Relaxed structures from a DFT study of these cases:
- the reaction Mg* + CF3COOH(g) → Mg(CF3COO)* + H* (on O) at a top Mg atom (originally bonded to 5 O) on bare MgO(100)
- a top Mg atom (originally bonded to 5 O) carrying 1 CF3COO (the surface has 1 H on its O atoms) on bare MgO(100)

They can include metastable forms and reference structures, such as a clean host or a free molecule. Learned potentials proposed many of the starting structures, and made any amorphous part.

A slab (C2F3HMg48O50), relaxed in r2SCAN+rVV10 with the first 32 atoms held:
104
Lattice="11.8655 0 0 0 11.8655 0 0 0 25" pbc="T T F"
O 1.464 1.476 6
O 4.431 1.476 6
O 7.397 1.476 6
O 10.364 1.476 6
Mg 2.948 2.96 6.04
Mg 5.915 2.96 6.04
Mg 8.881 2.96 6.04
Mg 11.847 2.96 6.04
O 1.464 4.442 6
O 4.431 4.442 6
O 7.397 4.442 6
O 10.364 4.442 6
Mg 2.948 5.926 6.04
Mg 5.915 5.926 6.04
Mg 8.881 5.926 6.04
Mg 11.847 5.926 6.04
O 1.464 7.408 6
O 4.431 7.408 6
O 7.397 7.408 6
O 10.364 7.408 6
Mg 2.948 8.892 6.04
Mg 5.915 8.892 6.04
Mg 8.881 8.892 6.04
Mg 11.847 8.892 6.04
O 1.464 10.375 6
O 4.431 10.375 6
O 7.397 10.375 6
O 10.364 10.375 6
Mg 2.948 11.859 6.04
Mg 5.915 11.859 6.04
Mg 8.881 11.859 6.04
Mg 11.847 11.859 6.04
Mg 1.454 1.466 8.111
Mg 4.439 1.476 8.132
Mg 7.404 1.476 8.123
Mg 10.359 1.475 8.119
O 2.96 2.976 8.139
O 8.883 2.954 8.117
O 11.854 2.957 8.116
Mg 1.457 4.443 8.122
Mg 4.449 4.443 8.075
Mg 7.394 4.443 8.148
Mg 10.354 4.442 8.12
O 2.96 5.908 8.139
O 8.883 5.931 8.117
O 11.854 5.928 8.116
Mg 1.454 7.419 8.111
Mg 4.439 7.409 8.132
Mg 7.404 7.409 8.123
Mg 10.359 7.409 8.119
O 2.945 8.889 8.117
O 5.912 8.893 8.116
O 8.885 8.897 8.111
O 11.847 8.894 8.115
Mg 1.462 10.375 8.118
Mg 4.433 10.375 8.113
Mg 7.402 10.375 8.116
Mg 10.362 10.375 8.114
O 2.945 11.861 8.117
O 5.912 11.858 8.115
O 8.886 11.854 8.111
O 11.847 11.856 8.115
O 5.894 2.969 8.156
O 5.894 5.916 8.156
O 7.422 1.436 10.21
O 1.448 1.462 10.232
O 4.416 1.473 10.23
O 10.37 1.472 10.233
Mg 2.873 2.885 10.191
Mg 8.896 2.954 10.231
Mg 11.826 2.96 10.197
O 1.465 4.442 10.243
O 7.408 4.443 10.195
O 10.375 4.443 10.216
Mg 8.896 5.931 10.23
Mg 11.826 5.925 10.197
Mg 2.873 6 10.192
O 1.448 7.423 10.232
O 4.416 7.412 10.231
O 7.422 7.448 10.21
O 10.37 7.412 10.233
Mg 2.949 8.906 10.199
Mg 5.92 8.91 10.199
Mg 8.884 8.897 10.197
Mg 11.84 8.896 10.199
O 1.465 10.375 10.235
O 4.431 10.375 10.232
O 7.398 10.375 10.23
O 10.366 10.375 10.234
Mg 2.949 11.844 10.199
Mg 5.92 11.84 10.199
Mg 8.884 11.853 10.198
Mg 11.84 11.854 10.199
Mg 5.994 2.846 10.318
Mg 5.993 6.039 10.319
O 4.325 4.443 10.386
H 4.539 4.436 11.337
O 5.97 3.324 12.389
O 5.98 5.568 12.392
C 6.5 4.444 12.549
F 8.657 3.349 12.63
F 8.663 5.525 12.637
C 7.968 4.438 13.058
F 8.017 4.433 14.389

A slab (C2F3HMg48O50), relaxed in r2SCAN+rVV10 with the first 32 atoms held:
104
Lattice="11.8655 0 0 0 11.8655 0 0 0 25" pbc="T T F"
O 1.464 1.476 6
O 4.431 1.476 6
O 7.397 1.476 6
O 10.364 1.476 6
Mg 2.948 2.96 6.04
Mg 5.915 2.96 6.04
Mg 8.881 2.96 6.04
Mg 11.847 2.96 6.04
O 1.464 4.442 6
O 4.431 4.442 6
O 7.397 4.442 6
O 10.364 4.442 6
Mg 2.948 5.926 6.04
Mg 5.915 5.926 6.04
Mg 8.881 5.926 6.04
Mg 11.847 5.926 6.04
O 1.464 7.408 6
O 4.431 7.408 6
O 7.397 7.408 6
O 10.364 7.408 6
Mg 2.948 8.892 6.04
Mg 5.915 8.892 6.04
Mg 8.881 8.892 6.04
Mg 11.847 8.892 6.04
O 1.464 10.375 6
O 4.431 10.375 6
O 7.397 10.375 6
O 10.364 10.375 6
Mg 2.948 11.859 6.04
Mg 5.915 11.859 6.04
Mg 8.881 11.859 6.04
Mg 11.847 11.859 6.04
Mg 7.391 1.492 8.044
O 5.939 0.01 8.146
Mg 1.467 1.477 8.113
Mg 4.429 1.484 8.132
Mg 10.368 1.478 8.127
O 8.87 2.929 8.14
O 2.944 2.952 8.111
O 11.845 2.954 8.115
Mg 1.469 4.447 8.116
Mg 4.435 4.46 8.126
Mg 7.386 4.454 8.146
Mg 10.371 4.456 8.114
O 2.939 5.932 8.108
O 5.913 5.926 8.123
O 8.889 5.928 8.115
O 11.851 5.93 8.109
Mg 1.468 7.407 8.114
Mg 4.439 7.394 8.133
Mg 7.387 7.391 8.133
Mg 10.363 7.405 8.119
O 2.946 8.893 8.116
O 5.914 8.902 8.121
O 8.882 8.902 8.12
O 11.847 8.894 8.116
Mg 1.466 10.37 8.119
Mg 4.421 10.36 8.114
Mg 7.397 10.365 8.128
Mg 10.372 10.364 8.116
O 2.951 11.854 8.117
O 11.841 11.857 8.12
O 8.857 0.015 8.153
O 5.931 2.932 8.153
O 1.463 1.475 10.232
O 4.437 1.454 10.229
O 10.355 1.471 10.245
Mg 0.002 2.969 10.195
Mg 2.933 2.969 10.197
Mg 8.973 3.037 10.219
O 1.46 4.442 10.229
O 7.447 4.414 10.181
O 4.377 4.454 10.176
O 10.402 4.456 10.204
Mg 2.947 5.927 10.2
Mg 8.883 5.941 10.227
Mg 11.854 5.929 10.194
O 1.462 7.41 10.232
O 4.42 7.421 10.236
O 7.405 7.423 10.226
O 10.369 7.412 10.233
Mg 2.945 8.881 10.203
Mg 5.912 8.865 10.206
Mg 8.879 8.868 10.203
Mg 11.853 8.882 10.201
O 1.464 10.376 10.236
O 4.418 10.361 10.235
O 7.397 10.389 10.249
O 10.377 10.363 10.24
Mg 5.842 11.784 10.201
Mg 8.948 11.787 10.214
Mg 2.935 11.857 10.199
Mg 11.864 11.857 10.201
Mg 5.796 3.046 10.298
Mg 5.898 5.941 10.379
O 7.424 1.416 10.512
H 7.29 1.67 11.443
O 6.2 3.152 12.364
O 6.105 5.412 12.461
F 8.851 3.278 12.565
C 6.653 4.307 12.567
F 8.785 5.454 12.664
C 8.13 4.339 13.061
F 8.224 4.272 14.386

A slab (C2F3HMg48O50), relaxed in r2SCAN+rVV10 with the first 32 atoms held:
104
Lattice="11.8655 0 0 0 11.8655 0 0 0 25" pbc="T T F"
O 1.464 1.476 6
O 4.431 1.476 6
O 7.397 1.476 6
O 10.364 1.476 6
Mg 2.948 2.96 6.04
Mg 5.915 2.96 6.04
Mg 8.881 2.96 6.04
Mg 11.847 2.96 6.04
O 1.464 4.442 6
O 4.431 4.442 6
O 7.397 4.442 6
O 10.364 4.442 6
Mg 2.948 5.926 6.04
Mg 5.915 5.926 6.04
Mg 8.881 5.926 6.04
Mg 11.847 5.926 6.04
O 1.464 7.408 6
O 4.431 7.408 6
O 7.397 7.408 6
O 10.364 7.408 6
Mg 2.948 8.892 6.04
Mg 5.915 8.892 6.04
Mg 8.881 8.892 6.04
Mg 11.847 8.892 6.04
O 1.464 10.375 6
O 4.431 10.375 6
O 7.397 10.375 6
O 10.364 10.375 6
Mg 2.948 11.859 6.04
Mg 5.915 11.859 6.04
Mg 8.881 11.859 6.04
Mg 11.847 11.859 6.04
Mg 1.464 1.47 8.123
Mg 4.431 1.479 8.147
Mg 7.398 1.469 8.123
Mg 10.364 1.472 8.116
O 8.881 2.961 8.116
O 11.846 2.961 8.116
Mg 1.465 4.434 8.132
Mg 4.431 4.424 8.075
Mg 7.397 4.434 8.132
Mg 10.364 4.441 8.114
O 2.965 5.914 8.139
O 5.897 5.914 8.139
O 8.878 5.928 8.117
O 11.85 5.928 8.117
Mg 1.454 7.419 8.111
Mg 4.431 7.416 8.122
Mg 7.408 7.419 8.11
Mg 10.364 7.412 8.118
O 2.946 8.885 8.116
O 5.917 8.885 8.116
O 8.883 8.892 8.115
O 11.845 8.892 8.115
Mg 1.464 10.38 8.119
Mg 4.431 10.385 8.12
Mg 7.398 10.38 8.119
Mg 10.364 10.377 8.114
O 2.943 11.856 8.117
O 5.919 11.856 8.117
O 8.885 11.853 8.111
O 11.842 11.854 8.111
O 2.958 2.979 8.155
O 5.904 2.979 8.155
O 1.425 1.451 10.21
O 4.431 1.465 10.195
O 7.437 1.451 10.21
O 10.364 1.475 10.23
Mg 8.899 2.953 10.199
Mg 11.829 2.953 10.199
O 10.364 4.442 10.231
O 1.461 4.458 10.23
O 7.4 4.458 10.23
Mg 8.895 5.925 10.199
Mg 11.832 5.925 10.199
Mg 2.874 6 10.192
Mg 5.988 6.001 10.191
O 1.451 7.425 10.232
O 4.431 7.408 10.243
O 7.412 7.425 10.232
O 10.364 7.408 10.235
Mg 2.949 8.913 10.197
Mg 5.914 8.913 10.197
Mg 8.885 8.899 10.199
Mg 11.843 8.899 10.199
O 1.461 10.369 10.233
O 4.431 10.364 10.216
O 7.401 10.369 10.233
O 10.364 10.373 10.234
Mg 2.943 11.843 10.229
Mg 5.919 11.843 10.23
Mg 8.886 11.855 10.198
Mg 11.842 11.855 10.198
Mg 2.835 2.88 10.319
Mg 6.027 2.879 10.318
O 4.431 4.549 10.385
H 4.434 4.335 11.336
O 3.307 2.897 12.392
O 5.552 2.902 12.39
F 3.347 0.214 12.644
F 5.523 0.218 12.639
C 4.431 2.375 12.551
C 4.434 0.909 13.065
F 4.438 0.864 14.396

A slab (C2F3HMg48O50), relaxed in r2SCAN+rVV10 with the first 32 atoms held:
104
Lattice="11.8655 0 0 0 11.8655 0 0 0 25" pbc="T T F"
O 1.464 1.476 6
O 4.431 1.476 6
O 7.397 1.476 6
O 10.364 1.476 6
Mg 2.948 2.96 6.04
Mg 5.915 2.96 6.04
Mg 8.881 2.96 6.04
Mg 11.847 2.96 6.04
O 1.464 4.442 6
O 4.431 4.442 6
O 7.397 4.442 6
O 10.364 4.442 6
Mg 2.948 5.926 6.04
Mg 5.915 5.926 6.04
Mg 8.881 5.926 6.04
Mg 11.847 5.926 6.04
O 1.464 7.408 6
O 4.431 7.408 6
O 7.397 7.408 6
O 10.364 7.408 6
Mg 2.948 8.892 6.04
Mg 5.915 8.892 6.04
Mg 8.881 8.892 6.04
Mg 11.847 8.892 6.04
O 1.464 10.375 6
O 4.431 10.375 6
O 7.397 10.375 6
O 10.364 10.375 6
Mg 2.948 11.859 6.04
Mg 5.915 11.859 6.04
Mg 8.881 11.859 6.04
Mg 11.847 11.859 6.04
Mg 4.44 1.488 8.023
O 5.886 0.011 8.146
Mg 1.459 1.478 8.127
Mg 7.402 1.488 8.138
Mg 10.358 1.481 8.118
O 2.96 2.927 8.137
O 8.883 2.951 8.117
O 11.856 2.955 8.118
Mg 10.352 4.446 8.126
Mg 1.453 4.457 8.111
Mg 4.448 4.456 8.14
Mg 7.399 4.459 8.136
O 2.938 5.927 8.112
O 5.911 5.927 8.121
O 8.888 5.932 8.113
O 11.848 5.929 8.112
Mg 1.463 7.407 8.119
Mg 4.443 7.395 8.128
Mg 7.392 7.39 8.137
Mg 10.357 7.403 8.119
O 2.946 8.904 8.121
O 5.912 8.904 8.12
O 8.884 8.894 8.114
O 11.848 8.894 8.117
Mg 1.455 10.363 8.117
Mg 4.433 10.366 8.13
Mg 7.41 10.359 8.114
Mg 10.362 10.369 8.119
O 8.879 11.853 8.116
O 11.857 11.858 8.122
O 2.974 0.019 8.156
O 5.889 2.928 8.152
O 7.384 1.445 10.215
O 10.371 1.47 10.234
Mg 2.874 3.048 10.19
Mg 8.893 2.961 10.244
Mg 11.825 2.97 10.2
O 4.385 4.417 10.178
O 7.441 4.449 10.178
O 10.379 4.442 10.217
O 1.442 4.456 10.229
Mg 2.953 5.936 10.201
Mg 8.879 5.929 10.239
Mg 11.836 5.929 10.198
O 1.462 7.41 10.233
O 4.417 7.426 10.229
O 7.404 7.425 10.223
O 10.368 7.412 10.235
Mg 2.947 8.87 10.204
Mg 5.922 8.865 10.206
Mg 8.882 8.878 10.202
Mg 11.838 8.881 10.202
O 1.453 10.364 10.242
O 7.412 10.358 10.232
O 10.366 10.375 10.235
Mg 2.879 11.788 10.215
Mg 5.998 11.783 10.2
Mg 8.893 11.856 10.199
Mg 11.828 11.856 10.203
O 1.487 1.477 10.252
Mg 5.992 3.042 10.298
O 4.432 10.399 10.253
Mg 5.901 5.946 10.376
O 4.408 1.445 10.573
H 4.53 1.61 11.521
O 6.004 3.226 12.405
O 6.015 5.49 12.456
F 8.683 3.267 12.591
C 6.507 4.358 12.591
F 8.677 5.44 12.693
C 7.99 4.338 13.081
F 8.072 4.27 14.409
